Relaxed crystal structures

La2PtO5 (I4/mcm), relaxed in r2SCAN:
{"group": "I4/mcm", "cell": {"a": 9.227, "c": 6.07}, "sites": [["La", "8h", 0.1487, 0.6487, 0], ["Pt", "4a", 0, 0, 0.25], ["O", "4b", 0, 0.5, 0.25], ["O", "16i", 0.147, 0.147, 0.25]]}

La2PtO5 (C2/m), relaxed in r2SCAN:
{"group": "I2/m", "cell": {"a": 8.548, "b": 6.191, "c": 9.375, "beta": 94.98}, "sites": [["La", "4i", 0.091, 0, 0.3296], ["La", "4i", 0.6732, 0, 0.1401], ["Pt", "4g", 0, 0.2518, 0], ["O", "8j", 0.9081, 0.2398, 0.1925], ["O", "4i", 0.1452, 0, 0.0677], ["O", "4i", 0.1401, 0.5, 0.0677], ["O", "4h", 0, 0.2438, 0.5]]}

La2PtO5 (P21/c), relaxed in r2SCAN:
{"group": "P2_1/c", "cell": {"a": 9.471, "b": 5.968, "c": 7.757, "beta": 99.44}, "sites": [["La", "4e", 0.0671, 0.2701, 0.3804], ["La", "4e", 0.3183, 0.7525, 0.4533], ["Pt", "4e", 0.3609, 0.2576, 0.2087], ["O", "4e", 0.4632, 0.567, 0.1983], ["O", "4e", 0.2331, -0.0061, 0.2155], ["O", "4e", 0.192, 0.458, 0.1263], ["O", "4e", 0.3497, 0.3483, 0.4562], ["O", "4e", 0.0685, 0.6721, 0.3936]]}

La2PtO5 (C2/m), relaxed in r2SCAN+rVV10:
{"group": "I2/m", "cell": {"a": 8.516, "b": 6.167, "c": 9.355, "beta": 95}, "sites": [["La", "4i", 0.0915, 0, 0.3295], ["La", "4i", 0.6733, 0, 0.1398], ["Pt", "4g", 0, 0.2517, 0], ["O", "8j", 0.9081, 0.2404, 0.1925], ["O", "4i", 0.1462, 0, 0.068], ["O", "4i", 0.1404, 0.5, 0.0679], ["O", "4h", 0, 0.2438, 0.5]]}

La2PtO5 (P21/c), relaxed in r2SCAN+rVV10:
{"group": "P2_1/c", "cell": {"a": 9.323, "b": 5.938, "c": 7.773, "beta": 99.36}, "sites": [["La", "4e", 0.062, 0.2685, 0.3793], ["La", "4e", 0.3221, 0.7546, 0.4521], ["Pt", "4e", 0.3581, 0.2553, 0.2081], ["O", "4e", 0.4676, 0.5583, 0.1946], ["O", "4e", 0.2281, -0.0087, 0.2145], ["O", "4e", 0.19, 0.4615, 0.124], ["O", "4e", 0.3507, 0.3484, 0.4563], ["O", "4e", 0.0712, 0.6712, 0.3939]]}

La2PtO5 (P-1), relaxed in r2SCAN:
{"group": "P-1", "cell": {"a": 6.797, "b": 6.751, "c": 5.545, "alpha": 74.68, "beta": 95.8, "gamma": 94.78}, "sites": [["La", "2i", 0.7742, 0.3757, 0.6083], ["La", "2i", 0.3854, 0.2324, 0.0846], ["Pt", "2i", 0.9445, 0.0892, 0.2184], ["O", "2i", 0.0675, 0.1831, 0.8803], ["O", "2i", 0.1932, 0.001, 0.4545], ["O", "2i", 1.0078, 0.3641, 0.2998], ["O", "2i", 0.6855, 0.1327, 1.0016], ["O", "2i", 0.5262, 0.4937, 0.26]]}

La2PtO5 (C2/c), relaxed in r2SCAN:
{"group": "C2/c", "cell": {"a": 11.51, "b": 5.612, "c": 7.7, "beta": 110.16}, "sites": [["La", "8f", 0.3301, 0.0202, 0.1672], ["Pt", "4a", 0, 0, 0], ["O", "8f", 0.1421, 0.2368, 0.0955], ["O", "8f", 0.8613, 0.2396, -0.0417], ["O", "4e", 0, 0.8614, 0.25]]}

La2PtO5 (C2/c), relaxed in r2SCAN:
{"group": "C2/c", "cell": {"a": 19.6, "b": 5.893, "c": 7.747, "beta": 99.5}, "sites": [["La", "8f", 0.2171, 0.0216, 0.3482], ["La", "8f", 0.0977, 0.5134, 0.3549], ["Pt", "8f", 0.0755, -0.0105, 0.0505], ["O", "8f", 0.1396, 0.7305, 0.1322], ["O", "8f", 0.1553, 0.2093, 0.0493], ["O", "8f", 0.0855, 0.1062, 0.3046], ["O", "8f", 0.2169, 0.4261, 0.3706], ["O", "8f", 0.0045, 0.2393, 0.9647]]}

La2PtO5 (P42/m), relaxed in r2SCAN:
{"group": "P4_2/m", "cell": {"a": 8.923, "c": 6.224}, "sites": [["La", "4j", 0.3343, 0.6109, 0], ["La", "4j", 0.1304, 0.1753, 0], ["Pt", "4i", 0, 0.5, 0.2532], ["O", "8k", 0.1937, 0.3789, 0.2423], ["O", "4j", 0.067, 0.6308, 0], ["O", "4j", 0.0745, 0.6236, 0.5], ["O", "2e", 0, 0, 0.25], ["O", "2f", 0.5, 0.5, 0.25]]}

La2PtO5 (C2/c), relaxed in r2SCAN:
{"group": "C2/c", "cell": {"a": 15.781, "b": 4.971, "c": 5.852, "beta": 84.76}, "sites": [["La", "8f", 0.1018, 0.7037, -0.04], ["Pt", "4c", 0.25, 0.25, 0], ["O", "8f", 0.2855, 0.0687, 0.2904], ["O", "8f", 0.1235, 0.1666, 0.0532], ["O", "4e", 0, 0.5585, 0.25]]}

La2PtO5 (P21/c), relaxed in r2SCAN:
{"group": "P2_1/n", "cell": {"a": 8.644, "b": 5.732, "c": 10.24, "beta": 65.95}, "sites": [["La", "4e", 0.0995, 0.5402, 0.2933], ["La", "4e", 0.2619, 0.4961, 0.8831], ["Pt", "4e", 0.1559, 0.0111, 0.0347], ["O", "4e", 0.9793, 0.2375, 0.018], ["O", "4e", 0.2638, 0.2794, 0.0915], ["O", "4e", 0.3376, 0.7934, 0.0377], ["O", "4e", 0.0419, 0.9376, 0.2437], ["O", "4e", 0.3084, 0.0673, 0.8231]]}

La2PtO5 (C2/m), relaxed in r2SCAN:
{"group": "C2/m", "cell": {"a": 10.705, "b": 5.509, "c": 8.775, "beta": 117.96}, "sites": [["La", "4i", 0.1152, 0, 0.8532], ["La", "4i", 0.2795, 0, 0.3806], ["Pt", "4i", 0.459, 0, 0.8079], ["O", "4g", 0, 0.2512, 0], ["O", "4i", 0.2504, 0, 0.7182], ["O", "4i", 0.3297, 0, 0.1338], ["O", "8j", 0.08, 0.2491, 0.3725]]}

La2PtO5 (P21), relaxed in r2SCAN:
{"group": "P2_1", "cell": {"a": 9.459, "b": 5.964, "c": 7.76, "beta": 99.62}, "sites": [["La", "2a", 0.0679, 0.27, 0.1309], ["La", "2a", 0.0656, 0.2267, 0.6302], ["La", "2a", 0.3203, 0.7562, 0.2054], ["La", "2a", 0.3184, 0.7428, 0.7055], ["Pt", "2a", 0.361, 0.2599, 0.9584], ["Pt", "2a", 0.3603, 0.2503, 0.4601], ["O", "2a", 0.4591, 0.575, 0.9569], ["O", "2a", 0.4808, -0.0323, 0.4283], ["O", "2a", 0.235, 0.9939, 0.9654], ["O", "2a", 0.225, 0.505, 0.4675], ["O", "2a", 0.1907, 0.4569, 0.8743], ["O", "2a", 0.1975, 1.038, 0.3782], ["O", "2a", 0.346, 0.352, 0.2062], ["O", "2a", 0.3543, 0.1501, 0.707], ["O", "2a", 0.0691, 0.6733, 0.1423], ["O", "2a", 0.0686, 0.8259, 0.6447]]}

La2TiO5 (C2/m), relaxed in r2SCAN:
{"group": "I2/m", "cell": {"a": 8.575, "b": 6.064, "c": 9.257, "beta": 93.9}, "sites": [["La", "4i", 0.0946, 0, 0.3268], ["La", "4i", 0.6747, 0, 0.1379], ["Ti", "4g", 0, 0.2586, 0], ["O", "8j", 0.9101, 0.2362, 0.1865], ["O", "4i", 0.1451, 0, 0.0679], ["O", "4i", 0.1372, 0.5, 0.0674], ["O", "4h", 0, 0.2457, 0.5]]}
